Relaxed structures from a DFT study of B on Se's site in free-standing monolayer 2H-MoSe2

They can include metastable forms and reference structures, such as a clean host or a free molecule. Learned potentials proposed many of the starting structures, and made any amorphous part.

A slab (BMo36Se71, charge -1), relaxed in r2SCAN+rVV10:
108
Lattice="19.822 0 0 -9.911 17.1663 0 0 0 19" pbc="T T F"
Se 0.001 1.907 7.778
Se 3.354 1.892 7.81
Se 16.469 1.892 7.81
Se -1.664 4.819 7.81
Se 1.664 4.819 7.81
Se -8.221 16.176 7.81
Se 8.221 16.176 7.81
Se 6.627 1.903 7.886
Se 9.912 1.906 7.906
Se 13.197 1.903 7.886
Se 4.961 4.771 7.884
Se 8.262 4.768 7.906
Se 11.561 4.768 7.906
Se 14.861 4.771 7.884
Se -3.309 7.647 7.886
Se 3.31 7.647 7.885
Se 6.609 7.632 7.906
Se 9.912 7.629 7.913
Se 13.214 7.632 7.906
Se 0.001 7.656 7.872
Se -4.954 10.491 7.906
Se -1.652 10.5 7.897
Se 1.653 10.5 7.897
Se 4.955 10.491 7.906
Se 8.258 10.488 7.906
Se 11.565 10.488 7.906
Se -6.594 13.337 7.885
Se -3.295 13.346 7.897
Se 3.296 13.346 7.897
Se 6.595 13.337 7.885
Se 9.912 13.345 7.884
Se 0.001 13.351 7.903
Se -4.931 16.199 7.872
Se -1.643 16.208 7.897
Se 1.644 16.208 7.897
Se 4.932 16.199 7.872
Mo 1.683 2.878 9.415
Mo 18.141 2.878 9.415
Mo 9.912 17.131 9.415
Mo 3.306 -0.001 9.493
Mo 16.517 -0.001 9.493
Mo 4.953 2.845 9.519
Mo 14.87 2.846 9.519
Mo -3.288 5.726 9.519
Mo 0 5.724 9.493
Mo 3.29 5.727 9.519
Mo -1.652 8.587 9.544
Mo 1.653 8.587 9.544
Mo -8.247 14.315 9.519
Mo -4.951 14.302 9.544
Mo 4.952 14.302 9.544
Mo 8.248 14.315 9.518
Mo -3.299 17.164 9.544
Mo 3.3 17.164 9.544
Mo 8.258 2.858 9.559
Mo 11.566 2.858 9.559
Mo 6.605 5.72 9.554
Mo 9.911 5.719 9.566
Mo 13.218 5.72 9.554
Mo -4.951 8.583 9.559
Mo 4.952 8.583 9.559
Mo 8.258 8.584 9.566
Mo 11.566 8.584 9.566
Mo -6.605 11.447 9.559
Mo -3.3 11.446 9.56
Mo 0.001 11.445 9.558
Mo 3.301 11.446 9.56
Mo 6.606 11.447 9.559
Mo 9.912 11.448 9.554
Mo -1.65 14.304 9.558
Mo 1.652 14.304 9.558
Mo 0.001 17.163 9.56
B 0.001 1.907 10.27
Se 3.235 1.906 11.143
Se 16.588 1.906 11.143
Se -1.616 4.709 11.143
Se 1.617 4.71 11.143
Se -8.292 16.273 11.143
Se 8.293 16.272 11.143
Se 6.586 1.904 11.201
Se 9.912 1.905 11.216
Se 13.237 1.904 11.201
Se 4.929 4.753 11.182
Se 8.251 4.764 11.217
Se 11.572 4.764 11.217
Se 14.894 4.753 11.183
Se -3.289 7.611 11.201
Se 0.001 7.605 11.181
Se 3.291 7.612 11.201
Se 6.6 7.624 11.217
Se 9.912 7.629 11.222
Se 13.223 7.624 11.217
Se -4.953 10.491 11.216
Se -1.649 10.484 11.213
Se 1.65 10.484 11.213
Se 4.954 10.491 11.216
Se 8.261 10.5 11.217
Se 11.562 10.5 11.217
Se -6.615 13.372 11.201
Se -3.308 13.356 11.213
Se 0.001 13.351 11.216
Se 3.309 13.356 11.213
Se 6.616 13.372 11.201
Se 9.911 13.382 11.182
Se -4.976 16.224 11.181
Se -1.658 16.214 11.213
Se 1.659 16.214 11.213
Se 4.977 16.224 11.181

A slab (BMo36Se71, charge -1), relaxed in HSE06:
108
Lattice="19.6876 0 0 -9.8438 17.05 0 0 0 19" pbc="T T F"
Se 0.001 1.894 7.785
Se 3.336 1.879 7.812
Se 16.354 1.88 7.814
Se -1.655 4.789 7.813
Se 1.654 4.79 7.813
Se -8.163 16.063 7.812
Se 8.163 16.064 7.813
Se 6.583 1.891 7.892
Se 9.844 1.893 7.914
Se 13.106 1.891 7.893
Se 4.929 4.74 7.891
Se 8.207 4.736 7.913
Se 11.481 4.736 7.913
Se 14.759 4.74 7.892
Se -3.288 7.596 7.893
Se 0 7.604 7.879
Se 3.288 7.597 7.892
Se 6.564 7.58 7.913
Se 9.844 7.578 7.921
Se 13.123 7.58 7.914
Se -4.921 10.42 7.914
Se -1.641 10.429 7.905
Se 1.641 10.429 7.905
Se 4.921 10.42 7.913
Se 8.202 10.416 7.913
Se 11.486 10.416 7.913
Se -6.55 13.246 7.892
Se 6.549 13.246 7.892
Se -3.273 13.256 7.905
Se 0 13.261 7.911
Se 3.273 13.256 7.905
Se 9.844 13.253 7.891
Se -4.898 16.089 7.879
Se -1.632 16.098 7.905
Se 1.633 16.098 7.905
Se 4.899 16.09 7.88
Mo 1.676 2.86 9.41
Mo 18.016 2.86 9.41
Mo 9.845 17.011 9.41
Mo 3.281 0 9.489
Mo 6.567 -0.001 9.543
Mo 13.121 -0.001 9.544
Mo 16.407 0.001 9.491
Mo 4.92 2.826 9.518
Mo 14.769 2.827 9.519
Mo -3.267 5.688 9.519
Mo 0 5.682 9.491
Mo 3.267 5.689 9.518
Mo -1.642 8.529 9.544
Mo 1.642 8.529 9.544
Mo -8.191 14.218 9.518
Mo -4.919 14.205 9.544
Mo 4.919 14.205 9.544
Mo 8.191 14.218 9.518
Mo 8.202 2.839 9.559
Mo 11.487 2.839 9.56
Mo 6.56 5.682 9.554
Mo 9.844 5.681 9.567
Mo 13.127 5.682 9.555
Mo -4.919 8.524 9.56
Mo 4.919 8.524 9.559
Mo 8.201 8.526 9.567
Mo 11.487 8.526 9.567
Mo -6.561 11.369 9.56
Mo -3.279 11.368 9.56
Mo 0 11.367 9.559
Mo 3.279 11.368 9.56
Mo 6.561 11.369 9.559
Mo 9.844 11.369 9.555
Mo -1.64 14.208 9.559
Mo 1.64 14.208 9.559
Mo 0 17.047 9.56
B 0.004 1.893 10.266
Se 3.213 1.893 11.134
Se 16.477 1.895 11.134
Se -1.606 4.676 11.135
Se 1.607 4.677 11.133
Se -8.237 16.163 11.133
Se 8.238 16.162 11.133
Se 6.54 1.892 11.194
Se 9.844 1.892 11.21
Se 13.148 1.892 11.195
Se 4.895 4.72 11.174
Se 8.195 4.732 11.211
Se 11.493 4.732 11.211
Se 14.793 4.721 11.175
Se -3.268 7.559 11.195
Se 0 7.55 11.172
Se 3.268 7.559 11.194
Se 6.555 7.572 11.21
Se 9.844 7.578 11.215
Se 13.132 7.572 11.211
Se -4.92 10.42 11.21
Se -1.639 10.412 11.206
Se 1.639 10.412 11.206
Se 4.92 10.42 11.209
Se 8.204 10.429 11.21
Se 11.483 10.429 11.211
Se -6.572 13.282 11.194
Se -3.287 13.266 11.206
Se 0 13.261 11.209
Se 3.287 13.266 11.206
Se 6.572 13.282 11.194
Se 9.844 13.292 11.175
Se -4.946 16.117 11.172
Se -1.648 16.105 11.206
Se 1.648 16.105 11.206
Se 4.946 16.116 11.173

A slab (BMo36Se71, charge -2, net moment 1 μB), relaxed in r2SCAN+rVV10:
108
Lattice="19.822 0 0 -9.911 17.1663 0 0 0 19" pbc="T T F"
Se 0 1.908 7.728
Se 3.326 1.895 7.883
Se 6.616 1.9 7.942
Se 13.207 1.9 7.942
Se 16.496 1.894 7.883
Se -1.652 4.794 7.883
Se 1.653 4.794 7.884
Se 4.957 4.769 7.936
Se 14.866 4.768 7.936
Se -3.301 7.64 7.942
Se 0 7.647 7.927
Se 3.302 7.64 7.942
Se -6.596 13.347 7.942
Se 6.597 13.347 7.942
Se 9.911 13.349 7.936
Se -8.238 16.199 7.884
Se -4.94 16.203 7.928
Se 4.941 16.203 7.928
Se 8.238 16.198 7.884
Se 9.911 1.903 7.959
Se 8.26 4.765 7.959
Se 11.563 4.765 7.959
Se 6.605 7.631 7.959
Se 9.911 7.629 7.966
Se 13.217 7.631 7.959
Se -4.952 10.492 7.959
Se -1.65 10.498 7.953
Se 1.651 10.498 7.954
Se 4.952 10.492 7.959
Se 8.256 10.491 7.959
Se 11.566 10.491 7.959
Se -3.296 13.348 7.954
Se 3.296 13.348 7.954
Se 0 13.351 7.958
Se -1.645 16.207 7.954
Se 1.646 16.207 7.954
Mo 0 0.067 9.491
Mo -1.595 2.829 9.489
Mo 1.596 2.828 9.49
Mo 3.305 -0.001 9.556
Mo 16.518 -0.001 9.556
Mo 4.951 2.854 9.577
Mo 8.255 2.854 9.612
Mo 11.568 2.854 9.612
Mo 14.872 2.854 9.577
Mo -3.295 5.721 9.577
Mo 0 5.724 9.556
Mo 3.296 5.721 9.577
Mo 6.602 5.718 9.607
Mo 9.911 5.718 9.618
Mo 13.221 5.718 9.607
Mo -4.948 8.582 9.612
Mo -1.647 8.586 9.6
Mo 1.647 8.586 9.6
Mo 4.948 8.582 9.612
Mo 8.256 8.585 9.618
Mo 11.567 8.584 9.618
Mo -3.3 11.446 9.614
Mo 0 11.446 9.614
Mo 3.3 11.446 9.614
Mo -6.603 11.451 9.612
Mo 6.604 11.451 9.612
Mo 9.911 11.45 9.607
Mo -8.256 14.31 9.577
Mo -4.951 14.307 9.6
Mo -1.65 14.304 9.614
Mo 1.65 14.304 9.614
Mo 4.951 14.307 9.6
Mo 8.256 14.31 9.577
Mo -3.303 17.161 9.6
Mo 0 17.162 9.614
Mo 3.304 17.161 9.6
B 0 1.908 10.543
Se 3.224 1.911 11.2
Se 16.598 1.911 11.199
Se -1.615 4.697 11.199
Se 1.616 4.697 11.199
Se 4.928 4.752 11.241
Se 14.895 4.752 11.241
Se 0 7.6 11.243
Se 9.911 13.382 11.242
Se -4.981 16.227 11.243
Se 4.981 16.227 11.243
Se -8.303 16.279 11.199
Se 8.303 16.278 11.199
Se 6.581 1.903 11.255
Se 9.911 1.905 11.268
Se 13.242 1.903 11.255
Se 8.249 4.763 11.268
Se 11.573 4.763 11.268
Se -3.286 7.608 11.255
Se 3.287 7.608 11.256
Se 6.598 7.623 11.268
Se 9.911 7.629 11.272
Se 13.225 7.623 11.268
Se -4.953 10.491 11.268
Se -1.649 10.483 11.268
Se 1.65 10.483 11.268
Se 4.954 10.491 11.268
Se 8.26 10.501 11.268
Se 11.563 10.501 11.268
Se -6.617 13.376 11.256
Se -3.308 13.356 11.267
Se 0 13.351 11.272
Se 3.309 13.356 11.268
Se 6.617 13.376 11.256
Se -1.659 16.214 11.267
Se 1.659 16.214 11.268

A slab (BMo36Se71, charge +1), relaxed in rev-vdW-DF2:
108
Lattice="19.8217 0 0 -9.9108 17.1661 0 0 0 19" pbc="T T F"
Se 0 1.92 7.807
Se 3.311 1.93 7.838
Se 16.511 1.93 7.838
Se -1.676 4.825 7.769
Se 1.676 4.825 7.769
Se -6.593 13.326 7.849
Se 6.593 13.326 7.849
Se 9.911 13.32 7.836
Se -8.204 16.159 7.763
Se 8.204 16.159 7.763
Se 6.614 1.914 7.877
Se 9.911 1.911 7.888
Se 13.208 1.915 7.877
Se 4.964 4.772 7.869
Se 8.263 4.764 7.887
Se 11.559 4.764 7.887
Se 14.858 4.772 7.87
Se -3.319 7.643 7.86
Se 0 7.65 7.85
Se 3.319 7.643 7.86
Se 6.614 7.624 7.875
Se 9.911 7.617 7.879
Se 13.208 7.624 7.875
Se -4.955 10.486 7.866
Se -1.654 10.502 7.859
Se 1.654 10.502 7.859
Se 4.955 10.486 7.866
Se 8.256 10.472 7.864
Se 11.566 10.472 7.865
Se -3.299 13.354 7.865
Se 0 13.361 7.871
Se 3.299 13.354 7.864
Se -4.941 16.214 7.857
Se -1.65 16.221 7.879
Se 1.65 16.221 7.879
Se 4.941 16.214 7.857
Mo 9.911 17.043 9.396
Mo 6.6 0.008 9.546
Mo 13.222 0.008 9.546
Mo 4.946 2.86 9.539
Mo 14.876 2.86 9.539
Mo -1.641 2.978 9.46
Mo 1.641 2.978 9.46
Mo -3.294 5.724 9.525
Mo 0 5.688 9.482
Mo 3.294 5.724 9.525
Mo -1.659 8.59 9.527
Mo 1.658 8.59 9.527
Mo 4.96 8.583 9.543
Mo 8.262 8.577 9.55
Mo 11.56 8.577 9.55
Mo 14.861 8.583 9.544
Mo -3.306 11.447 9.539
Mo 0 11.447 9.537
Mo 3.306 11.447 9.538
Mo 6.608 11.437 9.536
Mo 9.911 11.432 9.529
Mo 13.214 11.437 9.537
Mo -4.961 14.304 9.53
Mo -1.654 14.309 9.545
Mo 1.654 14.309 9.545
Mo 4.961 14.304 9.529
Mo 8.259 14.295 9.498
Mo 11.563 14.295 9.498
Mo -6.633 17.158 9.499
Mo 6.633 17.158 9.499
Mo 9.911 0.004 9.557
Mo 8.257 2.86 9.563
Mo 11.564 2.86 9.563
Mo 6.605 5.721 9.553
Mo 9.911 5.72 9.561
Mo 13.217 5.721 9.553
B 0.001 1.761 10.194
Se 3.217 1.917 11.152
Se 6.587 1.909 11.227
Se 9.911 1.906 11.237
Se 13.235 1.909 11.227
Se 16.605 1.917 11.153
Se -1.615 4.765 11.201
Se 1.615 4.765 11.201
Se 4.939 4.769 11.213
Se 8.254 4.768 11.234
Se 11.568 4.768 11.234
Se 14.883 4.769 11.213
Se -3.297 7.631 11.204
Se 0 7.607 11.173
Se 3.297 7.631 11.204
Se 6.605 7.63 11.225
Se 9.911 7.629 11.231
Se 13.216 7.63 11.225
Se -4.956 10.493 11.215
Se -1.651 10.491 11.209
Se 1.651 10.491 11.209
Se 4.956 10.493 11.215
Se 8.261 10.491 11.214
Se 11.561 10.491 11.214
Se -6.621 13.357 11.198
Se -3.313 13.356 11.212
Se 0 13.351 11.216
Se 3.313 13.356 11.212
Se 6.621 13.357 11.197
Se 9.911 13.351 11.181
Se -8.293 16.227 11.164
Se -4.986 16.22 11.195
Se -1.661 16.214 11.223
Se 1.661 16.214 11.222
Se 4.986 16.219 11.195
Se 8.293 16.227 11.164

A slab (BMo36Se71, net moment 1 μB), relaxed in rev-vdW-DF2:
108
Lattice="19.8217 0 0 -9.9108 17.1661 0 0 0 19" pbc="T T F"
Se 0.002 1.91 7.783
Se 3.339 1.904 7.802
Se 16.482 1.906 7.807
Se -1.67 4.834 7.77
Se 1.667 4.808 7.793
Se -8.209 16.164 7.772
Se 8.233 16.178 7.799
Se 6.621 1.908 7.867
Se 9.91 1.908 7.883
Se 13.2 1.909 7.867
Se 4.956 4.769 7.868
Se 8.258 4.767 7.884
Se 11.555 4.768 7.881
Se 14.854 4.775 7.858
Se -3.315 7.65 7.858
Se 3.311 7.643 7.865
Se 6.607 7.628 7.883
Se 9.906 7.625 7.885
Se 13.207 7.631 7.876
Se 0.002 7.653 7.85
Se -4.955 10.49 7.873
Se -1.65 10.501 7.866
Se 1.656 10.5 7.872
Se 4.956 10.489 7.881
Se 8.255 10.482 7.879
Se 11.561 10.482 7.875
Se -6.595 13.331 7.857
Se -3.294 13.349 7.867
Se 6.6 13.336 7.865
Se 9.911 13.335 7.855
Se 0.004 13.355 7.876
Se 3.303 13.351 7.875
Se -4.934 16.204 7.852
Se -1.643 16.213 7.874
Se 1.651 16.214 7.877
Se 4.942 16.206 7.857
Mo -1.677 2.932 9.426
Mo 1.677 2.89 9.432
Mo -9.875 17.102 9.421
Mo 6.61 0.002 9.538
Mo 13.219 0.005 9.542
Mo 16.526 0.002 9.5
Mo 4.949 2.845 9.523
Mo 14.87 2.858 9.52
Mo -3.297 5.728 9.511
Mo -0.014 5.711 9.485
Mo 3.286 5.726 9.522
Mo 13.213 5.722 9.545
Mo -4.957 8.584 9.544
Mo -1.655 8.589 9.53
Mo 1.655 8.587 9.535
Mo -6.607 11.441 9.544
Mo -3.302 11.446 9.544
Mo 0.001 11.446 9.546
Mo 9.91 11.441 9.543
Mo -8.252 14.306 9.509
Mo -4.953 14.301 9.531
Mo -1.65 14.306 9.547
Mo 4.961 14.306 9.54
Mo 8.258 14.308 9.516
Mo -6.623 17.156 9.488
Mo 9.913 0 9.553
Mo 8.256 2.859 9.555
Mo 11.563 2.86 9.554
Mo 6.601 5.718 9.551
Mo 9.908 5.72 9.558
Mo 4.953 8.582 9.553
Mo 8.256 8.581 9.557
Mo 11.56 8.581 9.554
Mo 3.305 11.447 9.551
Mo 6.607 11.444 9.551
Mo 1.655 14.307 9.55
B -0.066 1.854 10.256
Se 3.233 1.899 11.155
Se 6.589 1.904 11.215
Se 9.911 1.906 11.227
Se 13.235 1.911 11.215
Se 16.587 1.919 11.157
Se -1.628 4.74 11.175
Se 1.609 4.721 11.161
Se 4.929 4.755 11.201
Se 8.25 4.765 11.228
Se 11.567 4.767 11.226
Se 14.884 4.765 11.196
Se -3.296 7.62 11.203
Se -0.003 7.606 11.183
Se 3.291 7.618 11.213
Se 6.6 7.624 11.227
Se 9.909 7.628 11.23
Se 13.218 7.627 11.222
Se -4.954 10.491 11.218
Se -1.651 10.486 11.214
Se 1.65 10.486 11.218
Se 4.954 10.491 11.225
Se 8.26 10.494 11.224
Se 11.562 10.494 11.221
Se -6.613 13.362 11.203
Se -3.308 13.355 11.215
Se 0.001 13.352 11.22
Se 3.312 13.357 11.221
Se 6.621 13.366 11.212
Se 9.915 13.366 11.194
Se -8.277 16.245 11.172
Se -4.978 16.221 11.187
Se -1.657 16.213 11.219
Se 1.661 16.216 11.222
Se 4.98 16.226 11.198
Se 8.301 16.26 11.16

A slab (BMo36Se71, charge -1), relaxed in rev-vdW-DF2:
108
Lattice="19.8217 0 0 -9.9108 17.1661 0 0 0 19" pbc="T T F"
Se 0 1.907 7.758
Se 3.352 1.892 7.799
Se 16.47 1.893 7.799
Se -1.663 4.818 7.799
Se 1.663 4.818 7.799
Se -8.222 16.178 7.799
Se 8.221 16.178 7.799
Se 6.625 1.904 7.874
Se 9.911 1.906 7.895
Se 13.197 1.904 7.874
Se 4.96 4.771 7.873
Se 8.262 4.768 7.896
Se 11.56 4.768 7.896
Se 14.861 4.771 7.873
Se -3.31 7.646 7.874
Se 3.31 7.647 7.874
Se 6.609 7.632 7.896
Se 9.911 7.629 7.904
Se 13.213 7.632 7.896
Se 0 7.657 7.859
Se -4.954 10.491 7.895
Se -1.652 10.5 7.885
Se 1.652 10.5 7.885
Se 4.954 10.491 7.895
Se 8.258 10.488 7.896
Se 11.564 10.488 7.896
Se -6.595 13.337 7.874
Se -3.296 13.346 7.885
Se 3.296 13.346 7.885
Se 6.595 13.337 7.874
Se 9.911 13.346 7.873
Se 0 13.351 7.89
Se -4.932 16.199 7.859
Se -1.644 16.208 7.885
Se 1.643 16.208 7.885
Se 4.932 16.199 7.859
Mo 1.678 2.876 9.42
Mo 18.145 2.876 9.42
Mo 9.911 17.136 9.42
Mo 3.306 -0.001 9.496
Mo 16.516 -0.001 9.496
Mo 4.951 2.845 9.523
Mo 14.871 2.845 9.523
Mo -3.287 5.726 9.523
Mo 0 5.725 9.496
Mo 3.287 5.726 9.523
Mo -1.652 8.588 9.547
Mo 1.652 8.588 9.547
Mo -8.247 14.317 9.523
Mo -4.952 14.302 9.547
Mo 4.952 14.302 9.547
Mo 8.247 14.317 9.523
Mo -3.299 17.164 9.547
Mo 3.299 17.164 9.547
Mo 8.257 2.858 9.564
Mo 11.565 2.858 9.564
Mo 6.603 5.72 9.559
Mo 9.911 5.719 9.572
Mo 13.218 5.72 9.56
Mo -4.951 8.583 9.564
Mo 4.951 8.583 9.564
Mo 8.257 8.585 9.571
Mo 11.565 8.585 9.572
Mo -6.605 11.448 9.564
Mo -3.301 11.446 9.563
Mo 0 11.445 9.561
Mo 3.301 11.446 9.563
Mo 6.605 11.448 9.564
Mo 9.911 11.449 9.559
Mo -1.651 14.305 9.561
Mo 1.651 14.305 9.561
Mo 0 17.163 9.563
B 0 1.907 10.302
Se 3.232 1.905 11.162
Se 6.584 1.904 11.221
Se 9.911 1.905 11.236
Se 13.238 1.904 11.221
Se 16.59 1.905 11.162
Se -1.614 4.708 11.162
Se 1.614 4.708 11.162
Se 4.927 4.752 11.202
Se 8.25 4.764 11.237
Se 11.572 4.764 11.237
Se 14.895 4.752 11.202
Se -3.289 7.611 11.221
Se 0 7.605 11.2
Se 3.289 7.611 11.221
Se 6.599 7.624 11.237
Se 9.911 7.629 11.242
Se 13.223 7.624 11.237
Se -4.953 10.492 11.236
Se -1.65 10.484 11.231
Se 1.65 10.484 11.231
Se 4.953 10.492 11.236
Se 8.26 10.501 11.237
Se 11.562 10.501 11.237
Se -6.616 13.373 11.221
Se -3.308 13.356 11.231
Se 0 13.351 11.234
Se 3.308 13.356 11.231
Se 6.616 13.373 11.221
Se 9.911 13.385 11.202
Se -4.977 16.225 11.2
Se -1.658 16.214 11.231
Se 1.658 16.214 11.231
Se 4.977 16.225 11.2
Se -8.293 16.276 11.162
Se 8.292 16.275 11.162
